Relaxed point defects in RbAlTe2 (I4/mcm)

Each is one defect in a periodic cell, named by the atoms that it adds and removes. Nearby atoms may have rearranged, and its site needn't be the most stable one. Unless it was free, the lattice is the bulk crystal's, which may come from another functional.

Te in place of one Rb atom (Al12Rb11Te25, charge +2, atomic moments summing to 0.6 μB), loosely relaxed in r2SCAN+rVV10:
48
Lattice="4.3937 4.3937 10.4725 -4.3937 -4.3937 10.4725 8.7873 -8.7873 0" pbc="T T T"
Rb 4.313 -4.458 1.731
Te 9.468 -7.968 2.037
Te 2.724 -1.075 3.258
Te 5.742 -7.44 3.537
Rb 4.286 -4.534 5.242
Rb 8.592 -8.901 5.286
Al 8.533 -4.377 5.363
Te 5.646 -1.426 6.817
Te 1.405 -3.034 6.925
Te 2.934 1.49 6.947
Te 7.261 -5.865 7.034
Te 5.797 -10.288 7.051
Te 2.955 -7.509 7.077
Al 0.08 -4.551 8.601
Rb 4.373 -4.381 8.717
Al 4.345 -0.004 8.664
Rb 0.074 0.054 8.694
Al 4.434 -8.877 8.779
Al 8.79 -4.484 8.761
Te -1.198 -2.909 10.332
Te 1.436 -5.9 10.446
Te 2.972 -1.426 10.426
Te 5.792 1.362 10.414
Te 5.81 -7.361 10.463
Te 10.263 -5.806 10.492
Te 7.377 -3.055 10.468
Te 3.083 -10.348 10.649
Al 0.152 -4.324 12.093
Al 4.329 -8.6 12.185
Al 8.798 -4.466 12.221
Rb 4.418 -4.383 12.201
Al 4.388 -0.012 12.175
Rb 0.118 0.063 12.194
Te 5.845 -10.071 13.928
Te 1.437 -2.969 13.922
Te 5.79 -1.451 13.919
Te 3.026 1.428 13.911
Te 2.893 -7.365 13.984
Te 7.363 -5.875 13.976
Al 4.361 -0.043 15.642
Rb 4.413 -4.418 15.691
Al -0.082 -4.24 15.66
Al 8.758 -4.492 15.765
Rb 0.122 0.013 15.763
Te 5.778 -7.49 17.403
Te 2.988 -1.494 17.412
Rb 4.319 -4.534 19.166
Rb 0.042 -0.079 19.364

Te in place of one Rb atom (Al12Rb11Te25, charge -2, atomic moments summing to 0.5 μB), relaxed in r2SCAN+rVV10:
48
Lattice="4.3937 4.3937 10.4725 -4.3937 -4.3937 10.4725 8.7873 -8.7873 0" pbc="T T T"
Rb 4.381 -4.402 1.75
Te 8.755 -8.814 1.756
Te 5.736 -7.358 3.472
Te 3.018 -1.429 3.483
Rb 8.781 -8.783 5.074
Rb 4.367 -4.391 5.205
Al 4.427 -0.075 5.225
Te 7.324 -5.774 6.881
Te 1.413 -3.03 6.908
Te 5.735 -10.143 6.975
Te 2.924 -7.334 6.983
Te 5.839 -1.476 6.99
Te 3.045 1.35 6.986
Rb 8.775 -8.792 8.621
Al 4.321 -8.757 8.738
Al 0.064 -4.366 8.744
Rb 4.37 -4.404 8.715
Al 8.674 -4.44 8.718
Al 4.452 -0.047 8.748
Te 10.071 -5.848 10.405
Te -1.311 -2.932 10.432
Te 2.955 -10.16 10.483
Te 5.785 -7.38 10.46
Te 1.424 -5.826 10.493
Te 7.324 -2.973 10.474
Te 2.984 -1.418 10.47
Te 5.82 1.347 10.495
Al 4.394 -8.804 12.228
Rb 8.791 -8.782 12.221
Al -0.024 -4.386 12.209
Rb 4.382 -4.403 12.212
Al 8.785 -4.402 12.189
Al 4.381 -0.005 12.246
Te 2.97 -7.346 13.945
Te 5.837 -10.114 13.996
Te 7.361 -5.796 13.965
Te 1.41 -3 13.977
Te 5.79 -1.474 13.965
Te 2.948 1.311 14.018
Al 4.42 -8.722 15.688
Rb 4.381 -4.413 15.724
Al 8.735 -4.33 15.688
Al 4.337 -0.101 15.712
Rb -0.007 -0.007 15.806
Te 5.758 -7.375 17.526
Te 2.997 -1.448 17.551
Rb 4.393 -4.411 19.226
Rb -0.004 -0.005 19.389

Te in place of one Al atom (Al11Rb12Te25, charge +1), relaxed in r2SCAN+rVV10:
48
Lattice="4.3937 4.3937 10.4725 -4.3937 -4.3937 10.4725 8.7873 -8.7873 0" pbc="T T T"
Rb 0.019 0.012 1.749
Rb 4.408 -4.38 1.751
Te 5.822 -7.367 3.47
Te 2.978 -1.417 3.461
Rb 4.332 -4.437 5.247
Rb -0.041 -0.074 5.252
Al 8.789 -4.393 5.472
Te 5.818 -10.218 6.918
Te 2.971 -7.361 6.913
Te 5.8 -1.405 6.926
Te 2.992 1.405 6.93
Te 1.4 -2.995 6.971
Te 7.356 -5.839 7.113
Al 4.4 -8.782 8.56
Al 0.001 -4.396 8.725
Rb 4.354 -4.307 8.709
Rb 0.094 -0.049 8.709
Al 4.396 -0.002 8.719
Al 8.789 -4.396 8.815
Te 2.933 -10.261 10.215
Te 5.876 -7.305 10.202
Te 1.414 -5.818 10.471
Te 10.216 -5.82 10.513
Te -1.413 -2.972 10.469
Te 7.365 -2.971 10.514
Te 2.985 -1.408 10.466
Te 5.803 1.409 10.465
Te 4.403 -8.778 12.22
Al 0.001 -4.393 12.205
Rb 4.376 -4.409 12.221
Al 8.789 -4.396 12.225
Rb -0.012 -0.017 12.221
Al 4.396 -0.002 12.204
Te 7.358 -5.817 13.941
Te 1.417 -2.98 13.936
Te 5.8 -1.412 13.936
Te 2.992 1.408 13.936
Te 5.871 -10.266 14.319
Te 2.914 -7.311 14.32
Al 0 -4.395 15.658
Al 8.788 -4.397 15.658
Rb 4.436 -4.325 15.725
Rb 0.061 0.036 15.719
Al 4.395 -0.003 15.685
Te 2.993 -1.402 17.444
Te 5.828 -7.342 17.587
Rb 4.307 -4.35 19.184
Rb 0.042 -0.089 19.184

Te in place of one Al atom (Al11Rb12Te25, charge +2, atomic moments summing to 0.6 μB), relaxed in r2SCAN+rVV10:
48
Lattice="4.3937 4.3937 10.4725 -4.3937 -4.3937 10.4725 8.7873 -8.7873 0" pbc="T T T"
Rb 4.382 -4.365 1.748
Rb 0.023 0 1.743
Te 2.969 -1.421 3.42
Te 5.818 -7.361 3.488
Rb 4.273 -4.455 5.241
Rb -0.066 -0.108 5.244
Al 8.79 -4.397 5.555
Te 5.808 -1.43 6.828
Te 2.984 1.426 6.828
Te 5.821 -10.215 6.944
Te 2.97 -7.362 6.945
Te 1.398 -2.988 6.957
Te 7.328 -5.828 7.191
Al 4.398 -8.787 8.57
Al 0.002 -4.395 8.707
Rb 4.338 -4.293 8.706
Rb 0.119 -0.05 8.7
Al 4.396 -0.001 8.669
Al 8.789 -4.393 8.882
Te 2.935 -10.236 10.289
Te 5.862 -7.335 10.284
Te -1.412 -2.964 10.45
Te 2.99 -1.4 10.404
Te 5.795 1.403 10.405
Te 1.414 -5.826 10.452
Te 10.22 -5.827 10.543
Te 7.36 -2.96 10.543
Al 0.002 -4.394 12.171
Rb 4.374 -4.397 12.215
Al 8.788 -4.396 12.247
Rb 0.016 -0.032 12.22
Al 4.395 -0.001 12.168
Te 4.398 -8.785 12.281
Te 1.426 -2.973 13.894
Te 5.793 -1.407 13.908
Te 2.999 1.406 13.911
Te 7.363 -5.823 13.961
Te 5.875 -10.26 14.37
Te 2.919 -7.316 14.374
Al 0.002 -4.396 15.577
Al 8.788 -4.396 15.68
Rb 4.461 -4.293 15.716
Al 4.396 -0.002 15.671
Rb 0.123 0.056 15.714
Te 2.993 -1.403 17.429
Te 5.854 -7.353 17.66
Rb 4.282 -4.35 19.173
Rb 0.062 -0.106 19.18

Rb in place of one Te atom (Al12Rb13Te23, charge +1), loosely relaxed in r2SCAN+rVV10:
48
Lattice="4.3937 4.3937 10.4725 -4.3937 -4.3937 10.4725 8.7873 -8.7873 0" pbc="T T T"
Rb 4.343 -4.399 1.743
Rb -0.006 -0.051 1.739
Te 2.979 -1.417 3.485
Te 5.799 -7.385 3.606
Rb 8.792 -8.759 5.209
Rb 4.421 -4.389 5.207
Al 4.369 -0.024 5.243
Al 4.401 -8.782 5.398
Te 7.398 -5.778 6.942
Te 1.404 -2.997 6.924
Te 5.823 -1.4 6.965
Te 2.994 1.43 6.965
Te 5.775 -10.16 7.2
Te 3.033 -7.406 7.206
Rb 0.161 -0.127 8.649
Al 0.005 -4.391 8.702
Al 8.838 -4.342 8.654
Rb 4.262 -4.233 8.657
Al 4.44 0.046 8.703
Al 4.229 -8.962 9.089
Te 2.62 -10.565 10.47
Rb 6.554 -6.617 10.474
Te 1.422 -5.779 10.471
Te 10.137 -5.843 10.47
Te -1.386 -2.974 10.468
Te 7.337 -3.04 10.469
Te 3.035 -1.355 10.467
Te 5.836 1.437 10.469
Al 4.229 -8.962 11.851
Al 0.004 -4.389 12.236
Al 4.44 0.045 12.234
Al 8.837 -4.341 12.286
Rb 4.259 -4.232 12.282
Rb 0.161 -0.128 12.29
Te 5.776 -10.157 13.738
Te 3.033 -7.407 13.734
Te 7.4 -5.779 14.001
Te 1.405 -2.997 14.015
Te 5.825 -1.4 13.972
Te 2.996 1.43 13.971
Al 4.399 -8.784 15.543
Rb 8.791 -8.755 15.73
Rb 4.423 -4.389 15.732
Al 4.371 -0.024 15.695
Te 5.798 -7.384 17.332
Te 2.978 -1.416 17.452
Rb 4.343 -4.399 19.195
Rb -0.006 -0.051 19.2

Rb in place of one Te atom (Al12Rb13Te23, charge +3), relaxed in r2SCAN+rVV10:
48
Lattice="4.3937 4.3937 10.4725 -4.3937 -4.3937 10.4725 8.7873 -8.7873 0" pbc="T T T"
Rb 4.275 -4.253 1.723
Rb 0.136 -0.119 1.718
Te 5.925 -7.259 3.408
Te 3.067 -1.338 3.477
Al 0.059 -4.337 5.232
Rb 4.422 -4.285 5.221
Rb 0.106 0.018 5.227
Al 4.501 -8.683 5.265
Te 5.805 -10.185 7.026
Te 3.011 -7.377 7.032
Te 7.519 -5.659 6.984
Te 1.476 -2.926 6.957
Te 5.871 -1.349 6.963
Te 3.049 1.483 6.961
Al 3.427 -9.762 7.98
Al 0.082 -4.314 8.718
Rb 4.387 -4.159 8.674
Rb 0.226 -0.014 8.667
Al 4.463 0.071 8.7
Al 8.861 -4.318 8.811
Te 2.749 -10.425 10.469
Rb 5.356 -7.788 10.459
Te 10.218 -5.819 10.469
Te 1.504 -5.738 10.471
Te 7.364 -2.957 10.47
Te -1.337 -2.885 10.47
Te 3.065 -1.322 10.471
Te 5.855 1.455 10.472
Al 8.86 -4.32 12.13
Al 0.081 -4.314 12.223
Al 4.462 0.071 12.242
Rb 4.389 -4.16 12.266
Rb 0.224 -0.011 12.273
Al 3.432 -9.755 12.953
Te 5.807 -10.184 13.911
Te 3.012 -7.372 13.905
Te 7.515 -5.662 13.957
Te 1.478 -2.925 13.983
Te 5.873 -1.348 13.976
Te 3.048 1.483 13.98
Al 4.5 -8.683 15.67
Al 0.059 -4.336 15.708
Rb 4.419 -4.285 15.718
Rb 0.107 0.019 15.713
Te 5.924 -7.262 17.526
Te 3.065 -1.336 17.465
Rb 4.276 -4.25 19.219
Rb 0.139 -0.118 19.223

Rb in place of one Te atom (Al12Rb13Te23, charge -1), relaxed in r2SCAN+rVV10:
48
Lattice="4.3937 4.3937 10.4725 -4.3937 -4.3937 10.4725 8.7873 -8.7873 0" pbc="T T T"
Rb 8.743 -8.721 1.734
Rb 4.501 -4.43 1.735
Te 5.802 -7.385 3.51
Te 2.942 -1.455 3.478
Rb 8.71 -8.847 5.214
Rb 4.372 -4.458 5.203
Al 8.755 -4.431 5.225
Al 4.324 -0.068 5.271
Te 5.778 -10.323 6.812
Te 2.918 -7.388 6.853
Te 1.354 -3.038 6.926
Te 7.332 -5.826 7.04
Te 5.784 -1.429 7.009
Te 2.948 1.372 7.012
Rb 4.225 -4.391 8.642
Rb -0.068 -0.154 8.646
Al -0.03 -4.431 8.707
Al 8.816 -4.351 8.683
Al 4.389 -0.002 8.743
Al 4.64 -8.62 8.822
Te 3.026 -10.18 10.47
Rb 6.651 -6.43 10.468
Te 1.395 -5.816 10.47
Te 10.168 -5.837 10.469
Te -1.43 -3.026 10.471
Te 7.357 -2.964 10.467
Te 2.943 -1.407 10.472
Te 5.811 1.411 10.469
Al 4.65 -8.626 12.113
Al -0.029 -4.43 12.234
Al 4.39 -0.001 12.198
Rb 4.227 -4.385 12.297
Al 8.815 -4.349 12.253
Rb -0.067 -0.153 12.294
Te 7.332 -5.825 13.894
Te 5.781 -1.433 13.93
Te 2.945 1.37 13.928
Te 1.354 -3.036 14.016
Te 5.776 -10.331 14.128
Te 2.922 -7.398 14.078
Rb 8.713 -8.848 15.727
Rb 4.366 -4.459 15.736
Al 8.75 -4.43 15.713
Al 4.326 -0.068 15.669
Te 5.802 -7.383 17.432
Te 2.943 -1.455 17.461
Rb 8.742 -8.721 19.205
Rb 4.5 -4.43 19.204

Rb in place of one Te atom (Al12Rb13Te23, charge -3), relaxed in r2SCAN+rVV10:
48
Lattice="4.3937 4.3937 10.4725 -4.3937 -4.3937 10.4725 8.7873 -8.7873 0" pbc="T T T"
Rb 8.584 -8.687 1.735
Rb 4.502 -4.636 1.716
Te 2.928 -1.482 3.379
Te 5.905 -7.326 3.831
Rb 4.394 -4.403 5.207
Al 8.764 -4.436 5.216
Rb -0.016 -0.068 5.241
Al 4.317 -0.074 5.212
Te 5.81 -10.312 6.927
Te 2.882 -7.371 6.89
Te 1.372 -3.029 6.94
Te 7.364 -5.82 7.037
Te 5.771 -1.45 6.971
Te 2.949 1.37 6.997
Rb 4.26 -4.441 8.624
Al -0.02 -4.424 8.713
Al 8.8 -4.312 8.706
Rb -0.053 -0.085 8.658
Al 4.397 -0.019 8.71
Al 4.697 -8.481 8.843
Te 7.143 -2.804 10.109
Te 10.258 -5.911 10.26
Te 3.088 -10.119 10.435
Te 1.401 -5.823 10.463
Te -1.432 -3.007 10.452
Te 2.95 -1.416 10.459
Te 5.796 1.413 10.458
Rb 6.808 -6.284 10.642
Al 4.725 -8.608 12.094
Al -0.035 -4.424 12.202
Al 4.397 -0.013 12.19
Rb 4.315 -4.376 12.287
Al 8.8 -4.212 12.327
Rb -0.052 -0.068 12.287
Te 1.358 -3.009 13.935
Te 5.785 -1.444 13.944
Te 2.958 1.361 13.938
Te 2.933 -7.414 14.013
Te 5.801 -10.348 14.108
Te 7.285 -5.949 14.159
Rb 4.339 -4.48 15.736
Al 4.348 -0.062 15.679
Al 8.751 -4.459 15.774
Rb -0.058 -0.068 15.756
Te 5.811 -7.392 17.421
Te 2.957 -1.452 17.46
Rb 8.717 -8.715 19.207
Rb 4.506 -4.426 19.183

Rb in place of one Te atom (Al12Rb13Te23, charge +2, atomic moments summing to 0.4 μB), loosely relaxed in r2SCAN+rVV10:
48
Lattice="4.3937 4.3937 10.4725 -4.3937 -4.3937 10.4725 8.7873 -8.7873 0" pbc="T T T"
Rb 4.33 -4.277 1.725
Rb 0.114 -0.066 1.721
Te 5.919 -7.263 3.496
Te 3.057 -1.337 3.477
Al 4.457 -8.725 5.236
Al 0.056 -4.342 5.229
Rb 4.424 -4.323 5.234
Rb 0.069 0.024 5.239
Te 5.802 -10.2 6.98
Te 2.995 -7.377 6.987
Te 1.479 -2.929 6.953
Te 5.874 -1.343 6.969
Te 3.054 1.48 6.967
Te 7.479 -5.698 7.064
Al 3.405 -9.779 7.947
Al 0.081 -4.315 8.715
Rb 4.401 -4.174 8.674
Rb 0.21 0.003 8.674
Al 4.478 0.083 8.706
Al 8.892 -4.285 8.784
Te 2.83 -10.352 10.469
Rb 5.357 -7.8 10.462
Te 10.244 -5.782 10.469
Te 1.512 -5.724 10.469
Te -1.33 -2.887 10.47
Te 7.404 -2.924 10.471
Te 3.073 -1.315 10.47
Te 5.873 1.473 10.471
Al 0.081 -4.316 12.224
Al 8.892 -4.286 12.156
Al 4.476 0.082 12.234
Rb 4.402 -4.175 12.264
Rb 0.208 0.004 12.265
Al 3.407 -9.777 12.989
Te 7.478 -5.696 13.877
Te 5.803 -10.197 13.958
Te 2.995 -7.376 13.952
Te 1.479 -2.93 13.985
Te 5.874 -1.344 13.97
Te 3.055 1.481 13.974
Al 4.456 -8.726 15.703
Al 0.055 -4.341 15.71
Rb 4.424 -4.323 15.705
Rb 0.068 0.024 15.7
Te 5.92 -7.264 17.441
Te 3.058 -1.337 17.462
Rb 4.33 -4.275 19.214
Rb 0.115 -0.067 19.219

Al in place of one Te atom (Al13Rb12Te23, charge +1), relaxed in r2SCAN+rVV10:
48
Lattice="4.3937 4.3937 10.4725 -4.3937 -4.3937 10.4725 8.7873 -8.7873 0" pbc="T T T"
Rb 4.414 -4.368 1.726
Rb 0.029 0.024 1.723
Te 5.813 -7.37 3.399
Te 3.011 -1.379 3.463
Rb 4.379 -4.39 5.211
Rb 0.001 -0.016 5.215
Al 8.767 -4.416 5.397
Te 5.811 -10.262 6.758
Te 2.918 -7.358 6.761
Te 1.43 -2.964 6.939
Te 5.812 -1.393 6.984
Te 3 1.416 6.984
Te 7.33 -5.849 7.077
Al 4.405 -8.772 8.301
Al 0.042 -4.352 8.702
Rb 4.374 -4.34 8.682
Rb 0.054 -0.012 8.677
Al 4.417 0.023 8.727
Al 8.779 -4.399 8.752
Te 3.245 -9.933 10.463
Al 5.319 -7.861 10.45
Te 1.458 -5.771 10.46
Te 10.205 -5.826 10.459
Te 7.357 -2.968 10.458
Te -1.372 -2.933 10.462
Te 3.001 -1.384 10.464
Te 5.831 1.438 10.458
Al 0.043 -4.353 12.221
Al 8.777 -4.401 12.165
Rb 4.372 -4.339 12.236
Rb 0.056 -0.014 12.241
Al 4.421 0.027 12.195
Al 4.449 -8.739 12.628
Te 7.329 -5.845 13.847
Te 5.817 -1.391 13.935
Te 3.002 1.42 13.936
Te 1.436 -2.964 13.978
Te 5.82 -10.265 14.166
Te 2.93 -7.356 14.163
Al 8.762 -4.412 15.527
Al 0.01 -4.384 15.71
Rb 4.372 -4.39 15.707
Rb 0.007 -0.021 15.705
Al 4.403 0.008 15.681
Te 5.815 -7.364 17.52
Te 3.01 -1.376 17.459
Rb 4.412 -4.368 19.19
Rb 0.03 0.024 19.198

Al in place of one Te atom (Al13Rb12Te23, charge +3), relaxed in r2SCAN+rVV10:
48
Lattice="4.3937 4.3937 10.4725 -4.3937 -4.3937 10.4725 8.7873 -8.7873 0" pbc="T T T"
Rb 0.161 -0.142 1.733
Rb 4.255 -4.282 1.759
Te 5.998 -7.224 3.413
Te 3.06 -1.382 3.521
Al 4.59 -8.686 5.244
Al 0.074 -4.347 5.214
Rb 4.444 -4.319 5.245
Rb 0.115 -0.009 5.261
Te 5.892 -10.241 6.96
Te 3.039 -7.388 7.031
Te 7.559 -5.625 6.984
Te 1.488 -2.956 6.977
Te 5.878 -1.376 6.962
Te 3.043 1.446 6.977
Al 3.587 -9.742 7.972
Al 0.048 -4.353 8.653
Rb 4.494 -4.26 8.716
Rb 0.067 0.043 8.726
Al 4.431 0.004 8.714
Al 8.912 -4.296 8.811
Al 3.889 -7.441 10.427
Te 2.808 -10.247 10.467
Te 1.464 -5.805 10.465
Te 10.294 -5.767 10.476
Te -1.308 -2.984 10.471
Te 7.445 -2.908 10.474
Te 3.014 -1.381 10.471
Te 5.833 1.396 10.471
Al 8.915 -4.291 12.142
Rb 4.494 -4.271 12.223
Rb 0.066 0.044 12.216
Al 4.432 0.003 12.227
Al 0.051 -4.355 12.285
Al 3.608 -9.71 12.943
Te 3.04 -7.381 13.92
Te 5.892 -10.241 13.982
Te 7.558 -5.622 13.966
Te 1.49 -2.958 13.963
Te 5.877 -1.378 13.976
Te 3.043 1.444 13.961
Al 4.579 -8.692 15.695
Al 0.073 -4.348 15.724
Rb 4.445 -4.317 15.697
Rb 0.116 -0.01 15.679
Te 3.058 -1.379 17.416
Te 5.992 -7.231 17.532
Rb 4.249 -4.284 19.184
Rb 0.162 -0.147 19.209

Al in place of one Te atom (Al13Rb12Te23, charge +5), loosely relaxed in r2SCAN+rVV10:
48
Lattice="4.3937 4.3937 10.4725 -4.3937 -4.3937 10.4725 8.7873 -8.7873 0" pbc="T T T"
Rb 4.267 -4.24 1.773
Rb 0.188 -0.152 1.781
Te 6.042 -7.17 3.381
Te 3.048 -1.396 3.582
Al 4.977 -8.936 5.047
Al 0.092 -4.323 5.225
Rb 4.448 -4.354 5.274
Rb 0.156 0.034 5.296
Te 3.011 -7.47 6.935
Te 5.997 -10.309 7.007
Te 1.534 -2.917 6.963
Te 5.831 -1.378 6.978
Te 3.037 1.476 7.021
Te 7.574 -5.659 7.057
Al 0.073 -4.291 8.585
Rb 4.544 -4.134 8.726
Al 4.41 0.013 8.758
Rb 0.135 0.054 8.773
Al 8.909 -4.362 8.912
Al 2.906 -7.507 9.513
Te 2.999 -9.923 10.377
Te 10.36 -5.771 10.542
Te 1.547 -5.628 10.476
Te -1.271 -3.009 10.484
Te 7.476 -2.914 10.54
Te 3.013 -1.393 10.516
Te 5.827 1.406 10.51
Al 8.947 -4.304 12.166
Rb 4.518 -4.256 12.276
Al 4.424 0.011 12.256
Rb 0.089 0.06 12.252
Al -0.09 -4.21 12.484
Al 3.692 -9.638 12.999
Te 5.932 -10.26 14.018
Te 3.054 -7.386 14.001
Te 7.59 -5.634 14.026
Te 1.505 -2.926 14.02
Te 5.87 -1.374 14
Te 3.04 1.466 13.995
Al 4.559 -8.753 15.728
Rb 4.372 -4.352 15.705
Rb 0.132 -0.047 15.713
Al 0.056 -4.319 15.779
Te 3.105 -1.384 17.439
Te 5.959 -7.299 17.567
Al 7.934 -5.572 18.124
Rb 4.079 -4.376 19.182
Rb 0.206 -0.193 19.24

Al in place of one Te atom (Al13Rb12Te23, charge -1, atomic moments summing to 0.6 μB), relaxed in r2SCAN+rVV10:
48
Lattice="4.3937 4.3937 10.4725 -4.3937 -4.3937 10.4725 8.7873 -8.7873 0" pbc="T T T"
Rb 8.76 -8.712 1.732
Rb 4.481 -4.419 1.735
Te 5.778 -7.41 3.438
Te 2.977 -1.418 3.485
Rb 8.756 -8.798 5.234
Rb 4.385 -4.42 5.226
Al 4.381 -0.012 5.244
Al 8.752 -4.428 5.286
Te 5.78 -10.233 6.876
Te 2.952 -7.393 6.881
Te 7.337 -5.844 7.033
Te 1.402 -2.999 6.971
Te 5.789 -1.419 6.992
Te 2.979 1.398 6.996
Rb 8.741 -8.819 8.708
Al 4.574 -8.608 8.683
Al -0.008 -4.402 8.725
Rb 4.363 -4.434 8.71
Al 4.397 0.001 8.735
Al 8.753 -4.427 8.752
Te 3.129 -10.054 10.471
Al 5.874 -7.307 10.469
Te 1.401 -5.809 10.47
Te 10.203 -5.825 10.469
Te -1.411 -2.99 10.47
Te 7.361 -2.971 10.471
Te 2.976 -1.411 10.467
Te 5.817 1.412 10.469
Rb 8.741 -8.817 12.231
Al -0.007 -4.4 12.215
Rb 4.362 -4.434 12.229
Al 8.752 -4.429 12.188
Al 4.397 0 12.203
Al 4.577 -8.608 12.256
Te 7.337 -5.845 13.909
Te 5.79 -1.419 13.945
Te 2.979 1.397 13.943
Te 1.402 -2.997 13.969
Te 5.782 -10.233 14.062
Te 2.954 -7.394 14.057
Rb 8.754 -8.797 15.706
Rb 4.384 -4.421 15.712
Al 8.752 -4.426 15.653
Al 4.381 -0.013 15.696
Te 5.78 -7.411 17.499
Te 2.975 -1.418 17.453
Rb 8.761 -8.711 19.207
Rb 4.479 -4.418 19.205

Al in place of one Te atom (Al13Rb12Te23, charge -3), loosely relaxed in r2SCAN+rVV10:
48
Lattice="4.3937 4.3937 10.4725 -4.3937 -4.3937 10.4725 8.7873 -8.7873 0" pbc="T T T"
Rb 8.741 -8.679 1.74
Rb 4.528 -4.427 1.741
Te 5.747 -7.43 3.452
Te 2.953 -1.439 3.495
Rb 8.729 -8.77 5.238
Rb 4.41 -4.45 5.226
Al 8.747 -4.43 5.18
Al 4.372 -0.02 5.235
Te 5.804 -10.242 6.911
Te 2.942 -7.368 6.904
Te 7.343 -5.832 6.986
Te 1.373 -3.006 6.975
Te 5.789 -1.421 6.982
Te 2.982 1.395 6.991
Rb 8.688 -8.805 8.714
Rb 4.38 -4.481 8.709
Al 8.731 -4.45 8.74
Al -0.045 -4.422 8.724
Al 4.4 -0.004 8.729
Al 4.694 -8.485 9.027
Te 3.03 -10.158 10.459
Al 6.163 -7.021 10.459
Te 1.38 -5.808 10.461
Te 10.24 -5.788 10.457
Te -1.44 -3.006 10.46
Te 7.407 -2.931 10.459
Te 2.974 -1.417 10.461
Te 5.827 1.41 10.46
Al 4.693 -8.487 11.888
Rb 8.689 -8.807 12.208
Rb 4.38 -4.482 12.212
Al 8.73 -4.452 12.177
Al -0.045 -4.421 12.198
Al 4.401 -0.004 12.193
Te 7.342 -5.828 13.935
Te 5.792 -1.419 13.941
Te 2.983 1.395 13.931
Te 5.801 -10.238 14.01
Te 2.945 -7.365 14.012
Te 1.374 -3.01 13.95
Rb 8.73 -8.771 15.684
Rb 4.412 -4.45 15.694
Al 8.75 -4.431 15.741
Al 4.374 -0.018 15.687
Te 2.955 -1.437 17.425
Te 5.756 -7.433 17.464
Rb 8.741 -8.676 19.18
Rb 4.529 -4.425 19.18

Al in place of one Te atom (Al13Rb12Te23, charge +2, atomic moments summing to 0.4 μB), relaxed in r2SCAN+rVV10:
48
Lattice="4.3937 4.3937 10.4725 -4.3937 -4.3937 10.4725 8.7873 -8.7873 0" pbc="T T T"
Rb 4.335 -4.337 1.733
Rb 0.059 -0.042 1.728
Te 5.852 -7.339 3.401
Te 3.025 -1.365 3.458
Al 0.025 -4.368 5.222
Rb 4.375 -4.355 5.214
Rb 0.04 -0.016 5.221
Al 8.806 -4.372 5.39
Te 5.849 -10.241 6.8
Te 2.942 -7.321 6.795
Te 7.363 -5.818 7.049
Te 1.451 -2.951 6.952
Te 5.828 -1.377 6.966
Te 3.01 1.429 6.965
Al 4.188 -8.986 8.239
Al 0.057 -4.342 8.702
Rb 4.392 -4.293 8.69
Rb 0.099 0.006 8.687
Al 4.418 0.026 8.717
Al 8.804 -4.381 8.757
Te 3.118 -10.058 10.462
Al 5.171 -7.952 10.452
Te 1.476 -5.772 10.459
Te 10.222 -5.811 10.462
Te 7.38 -2.955 10.46
Te -1.367 -2.926 10.462
Te 3.01 -1.377 10.463
Te 5.836 1.423 10.458
Al 8.803 -4.38 12.165
Al 0.059 -4.343 12.218
Rb 4.391 -4.295 12.231
Rb 0.098 0.003 12.236
Al 4.421 0.027 12.205
Al 4.205 -8.972 12.675
Te 7.365 -5.818 13.872
Te 1.452 -2.95 13.968
Te 5.828 -1.378 13.954
Te 3.006 1.425 13.954
Te 5.854 -10.235 14.123
Te 2.942 -7.323 14.124
Al 8.807 -4.372 15.53
Al 0.026 -4.368 15.698
Rb 4.374 -4.353 15.707
Rb 0.043 -0.019 15.7
Te 5.851 -7.338 17.519
Te 3.026 -1.367 17.463
Rb 4.333 -4.339 19.189
Rb 0.06 -0.044 19.194

Al in place of one Te atom (Al13Rb12Te23, charge +4, atomic moments summing to 0.4 μB), relaxed in r2SCAN+rVV10:
48
Lattice="4.3937 4.3937 10.4725 -4.3937 -4.3937 10.4725 8.7873 -8.7873 0" pbc="T T T"
Rb 4.255 -4.268 1.778
Rb 0.19 -0.141 1.758
Te 6.03 -7.201 3.409
Te 3.071 -1.378 3.541
Al 4.726 -8.712 5.222
Al 0.086 -4.348 5.204
Rb 4.454 -4.324 5.257
Rb 0.132 -0.01 5.279
Te 1.513 -2.942 6.949
Te 5.919 -10.254 6.996
Te 3.007 -7.435 7.031
Te 7.565 -5.647 7.039
Te 5.871 -1.369 6.975
Te 3.05 1.463 6.996
Al 3.505 -9.926 7.783
Al 0.058 -4.325 8.593
Rb 4.517 -4.145 8.713
Al 4.428 0.01 8.737
Rb 0.12 0.041 8.751
Al 8.89 -4.335 8.896
Al 3.463 -7.438 9.804
Te 2.866 -10.013 10.425
Te 1.46 -5.773 10.425
Te 10.326 -5.758 10.533
Te -1.267 -3.015 10.476
Te 7.452 -2.903 10.529
Te 3.019 -1.39 10.491
Te 5.832 1.396 10.498
Rb 4.489 -4.32 12.225
Al 8.922 -4.292 12.183
Rb 0.078 0.046 12.24
Al 4.434 -0.005 12.247
Al 0.038 -4.307 12.364
Al 3.662 -9.665 12.971
Te 5.917 -10.254 14.009
Te 3.053 -7.385 13.972
Te 7.574 -5.602 14.038
Te 1.514 -2.94 13.991
Te 5.883 -1.397 13.987
Te 3.055 1.454 13.972
Al 4.552 -8.737 15.709
Al 0.078 -4.332 15.748
Rb 4.406 -4.341 15.699
Rb 0.132 -0.021 15.693
Te 3.069 -1.38 17.41
Te 5.953 -7.289 17.567
Rb 4.177 -4.304 19.192
Rb 0.19 -0.184 19.231
